Relaxed point defects in Sc6AsS5 (C2/m)

Each is one defect in a periodic cell, named by the atoms that it adds and removes. Nearby atoms may have rearranged, and its site needn't be the most stable one. Unless it was free, the lattice is the bulk crystal's, which may come from another functional.

One interstitial He atom (As4HeS20Sc24), relaxed in r2SCAN with the lattice free:
49
Lattice="-5.3842 -5.59 6.1074 10.7702 -0.0037 -12.2166 2.1413 0.0017 12.1952" pbc="T T T"
Sc 7.496 -1.885 -7.649
Sc 10.786 -0.049 -7.622
S 5.4 -1.89 -6.108
As 8.607 -0.03 -6.114
Sc 6.363 -3.719 -4.591
Sc 9.807 -1.825 -4.633
Sc 6.428 -0.011 -4.589
S 4.313 -0.018 -3.063
S 10.78 -0.017 -3.06
S 4.313 -3.763 -3.046
S 7.497 -1.818 -3.024
Sc 2.184 -0.049 -1.558
Sc 2.189 -3.724 -1.538
Sc 5.324 -1.886 -1.498
Sc 8.647 -0.011 -1.522
S 6.462 -3.749 -0.01
S 3.221 -1.895 -0.009
S 9.705 -1.878 -0.013
As 0.022 -0.026 0.004
As 6.472 -0.018 -0.007
Sc 4.306 -3.732 1.518
Sc 1.12 -1.928 1.497
Sc 7.595 -1.902 1.492
Sc 4.321 -0.129 1.49
Sc 10.74 -0.038 1.503
S 2.171 -3.761 3.039
S 8.609 -3.761 3.032
S -1.07 -1.885 3.046
S 5.394 -1.893 3.047
S 8.619 -0.016 3.03
S 2.128 -0.09 3.074
Sc 0.039 -3.733 4.54
Sc 6.474 -3.735 4.557
Sc 3.187 -1.929 4.605
Sc 6.514 -0.054 4.58
S -2.14 -3.746 6.015
S 4.328 -3.748 6.099
S 1.094 -1.895 6.093
As 4.318 -0.039 6.092
Sc 2.176 -3.726 7.619
Sc 5.432 -1.902 7.603
Sc 2.133 -0.036 7.62
He -2.156 -3.737 8.383
S 3.231 -1.884 9.139
S 0.08 -3.759 9.176
Sc 1.053 -1.88 10.701
Sc -2.133 -3.714 10.771
S 2.144 -3.748 12.188
Sc -0.031 -3.728 13.733
